Relaxed structures: P-43m Cu3NbSe4(100) on F-43m VFeSb(100)

2 cells of Cu3NbSe4(100) on 4 of VFeSb(100), with [011] along [01-1]; the film is strained by +2.1% and +2.1% in the plane and −0.8% along its normal. The learned potential PET-MAD placed the film on the substrate, for up to three pairs of terminations. DFT then relaxed up to 6 Å on each side of the interface, with the rest of the substrate held and the rest of the film rigid, and the same atoms of each slab alone.

The interface (24 Cu, 32 Fe, 8 Nb, 32 Sb, 32 Se and 32 V atoms), relaxed in r2SCAN+rVV10:
160
Lattice="0 8.1151 0 -8.1151 0 0 0 0 57.6" pbc="T T F"
Fe -4.058 2.031 6.616
Fe -0.001 6.089 6.616
Sb -0.007 0.324 7.54
Sb -0.006 3.736 7.541
Sb -4.064 4.382 7.54
Sb -4.064 7.794 7.541
V -5.78 2.034 7.918
V -2.354 2.031 7.92
V -6.411 6.089 7.92
V -1.723 6.091 7.918
Fe -6.091 0.003 9.158
Fe -2.033 0.001 9.157
Fe -6.09 4.059 9.157
Fe -2.034 4.061 9.158
V -4.057 0.002 10.541
V 0 0.003 10.54
V -4.058 4.061 10.54
V 0 4.06 10.541
Sb -6.087 2.03 10.637
Sb -2.029 2.031 10.636
Sb -6.087 6.088 10.636
Sb -2.03 6.088 10.637
Fe -4.058 2.029 12.033
Fe 0 2.029 12.033
Fe -4.058 6.086 12.033
Fe 0 6.086 12.033
Sb -4.058 0 13.467
Sb 0 0 13.467
V -6.086 2.029 13.467
V -2.029 2.029 13.467
Sb -4.058 4.058 13.467
Sb 0 4.058 13.467
V -6.086 6.086 13.467
V -2.029 6.086 13.467
Fe -6.086 0 14.902
Fe -2.029 0 14.902
Fe -6.086 4.058 14.902
Fe -2.029 4.058 14.902
V -4.058 0 16.336
V 0 0 16.336
Sb -6.086 2.029 16.336
Sb -2.029 2.029 16.336
V -4.058 4.058 16.336
V 0 4.058 16.336
Sb -6.086 6.086 16.336
Sb -2.029 6.086 16.336
Fe -4.058 2.029 17.771
Fe 0 2.029 17.771
Fe -4.058 6.086 17.771
Fe 0 6.086 17.771
Sb -4.058 0 19.205
Sb 0 0 19.205
V -6.086 2.029 19.205
V -2.029 2.029 19.205
Sb -4.058 4.058 19.205
Sb 0 4.058 19.205
V -6.086 6.086 19.205
V -2.029 6.086 19.205
Fe -6.086 0 20.64
Fe -2.029 0 20.64
Fe -6.086 4.058 20.64
Fe -2.029 4.058 20.64
V -4.058 0 22.075
V 0 0 22.075
Sb -6.086 2.029 22.075
Sb -2.029 2.029 22.075
V -4.058 4.058 22.075
V 0 4.058 22.075
Sb -6.086 6.086 22.075
Sb -2.029 6.086 22.075
Fe -4.058 2.029 23.509
Fe 0 2.029 23.509
Fe -4.058 6.086 23.509
Fe 0 6.086 23.509
V -6.079 2.029 24.932
V -2.036 2.029 24.933
Sb -4.058 4.059 24.931
Sb 0 4.061 24.937
Sb -4.058 8.114 24.932
Sb 0 8.112 24.936
V -6.087 6.087 24.967
V -2.029 6.086 24.967
Fe -6.088 4.086 26.372
Fe -2.027 4.085 26.372
Fe -6.089 8.086 26.372
Fe -2.026 8.087 26.372
V -0.002 0.024 27.816
Sb -6.06 2.028 27.761
Sb -2.058 2.029 27.763
V -0.001 4.033 27.817
V -4.06 4.208 27.765
V -4.059 7.964 27.768
Sb -6.245 6.086 27.904
Sb -1.874 6.086 27.904
Fe 0 2.029 29.083
Fe -4.059 6.087 29.061
Cu -4.06 2.03 29.234
Se -0.005 0.141 30.479
Se -0.005 3.917 30.479
Se -4.063 4.124 30.509
Se -4.063 8.048 30.508
Nb -0.005 6.087 31.702
Cu -6.114 0.032 31.895
Cu -2.011 0.032 31.896
Nb -4.063 2.028 31.915
Cu -6.114 4.026 31.896
Cu -2.011 4.026 31.895
Se -6.136 6.087 33.187
Se -1.989 6.087 33.186
Se -6.101 2.029 33.3
Se -2.025 2.03 33.3
Cu -4.063 2.03 34.642
Cu -0.005 6.088 34.563
Se -4.056 0.015 35.999
Se -4.069 4.044 36.001
Se -8.114 4.072 35.999
Se -0.011 8.101 36.001
Nb -4.063 2.028 37.393
Cu -6.093 4.056 37.401
Cu -2.033 4.056 37.387
Nb -0.005 6.085 37.393
Cu -6.09 8.114 37.387
Cu -2.035 8.113 37.401
Se -6.077 2.024 38.787
Se -2.049 2.032 38.788
Se -6.107 6.089 38.788
Se -2.019 6.081 38.787
Cu -4.064 2.029 40.181
Cu -0.006 6.087 40.181
Se -4.056 0.015 41.575
Se -4.069 4.044 41.577
Se -8.114 4.072 41.575
Se -0.011 8.101 41.577
Nb -4.063 2.028 42.969
Cu -6.093 4.056 42.977
Cu -2.033 4.056 42.963
Nb -0.005 6.085 42.969
Cu -6.09 8.114 42.963
Cu -2.035 8.113 42.977
Se -6.077 2.024 44.363
Se -2.049 2.032 44.364
Se -6.107 6.089 44.364
Se -2.019 6.081 44.363
Cu -4.064 2.029 45.757
Cu -0.006 6.087 45.757
Se -0.006 4.072 47.111
Se -0.008 8.098 47.113
Se -4.064 0.032 47.177
Se -4.065 4.022 47.177
Cu -6.119 0.048 48.519
Cu -2.009 0.046 48.524
Cu -6.118 4.009 48.521
Cu -2.011 4.005 48.519
Nb -0.007 6.084 48.478
Nb -4.064 2.027 48.624
Se -6.116 2.028 49.913
Se -2.012 2.027 49.918
Se -6.082 6.083 49.907
Se -2.046 6.085 49.902
Cu -0.008 6.082 51.047

The strained slab of P-43m Cu3NbSe4(100) alone (24 Cu, 8 Nb and 32 Se atoms), relaxed in r2SCAN+rVV10:
64
Lattice="0 8.1151 0 -8.1151 0 0 0 0 35.84" pbc="T T F"
Cu -4.071 2.034 7.058
Se -4.066 -0.001 8.191
Se -0.007 0.026 8.181
Se -0.007 4.039 8.182
Se -4.066 4.067 8.192
Nb -0.008 6.09 9.473
Cu -6.142 0.039 9.58
Cu -1.986 0.04 9.581
Nb -4.065 2.033 9.63
Cu -6.142 4.026 9.582
Cu -1.986 4.026 9.581
Se -6.12 6.091 10.917
Se -2.011 6.09 10.916
Se -6.085 2.032 10.997
Se -2.045 2.033 10.997
Cu -0.009 6.091 12.31
Cu -4.066 2.033 12.366
Se -4.06 0.017 13.73
Se -4.073 4.046 13.732
Se -0.002 4.074 13.73
Se -0.015 8.104 13.732
Cu -6.094 0.001 15.118
Cu -2.039 0 15.132
Nb -4.066 2.03 15.124
Cu -6.096 4.058 15.132
Cu -2.037 4.058 15.118
Nb -0.009 6.088 15.124
Se -6.08 2.026 16.518
Se -2.053 2.034 16.519
Se -6.111 6.092 16.519
Se -2.023 6.083 16.518
Cu -4.067 2.032 17.912
Cu -0.01 6.089 17.912
Se -4.06 0.017 19.306
Se -4.073 4.046 19.308
Se -0.002 4.074 19.306
Se -0.015 8.104 19.308
Cu -6.094 0.001 20.694
Cu -2.039 0 20.708
Nb -4.066 2.03 20.7
Cu -6.096 4.058 20.708
Cu -2.037 4.058 20.694
Nb -0.009 6.088 20.7
Se -6.08 2.026 22.094
Se -2.053 2.034 22.095
Se -6.111 6.092 22.095
Se -2.023 6.083 22.094
Cu -4.067 2.032 23.488
Cu -0.01 6.089 23.488
Se -0.01 4.074 24.842
Se -0.012 8.1 24.845
Se -4.067 0.034 24.908
Se -4.069 4.025 24.909
Cu -2.015 4.007 26.25
Nb -0.01 6.087 26.21
Cu -2.013 0.049 26.255
Cu -6.123 0.05 26.25
Cu -6.122 4.011 26.252
Nb -4.068 2.029 26.355
Se -6.119 2.03 27.645
Se -2.016 2.029 27.649
Se -6.086 6.086 27.638
Se -2.05 6.087 27.634
Cu -0.012 6.084 28.778
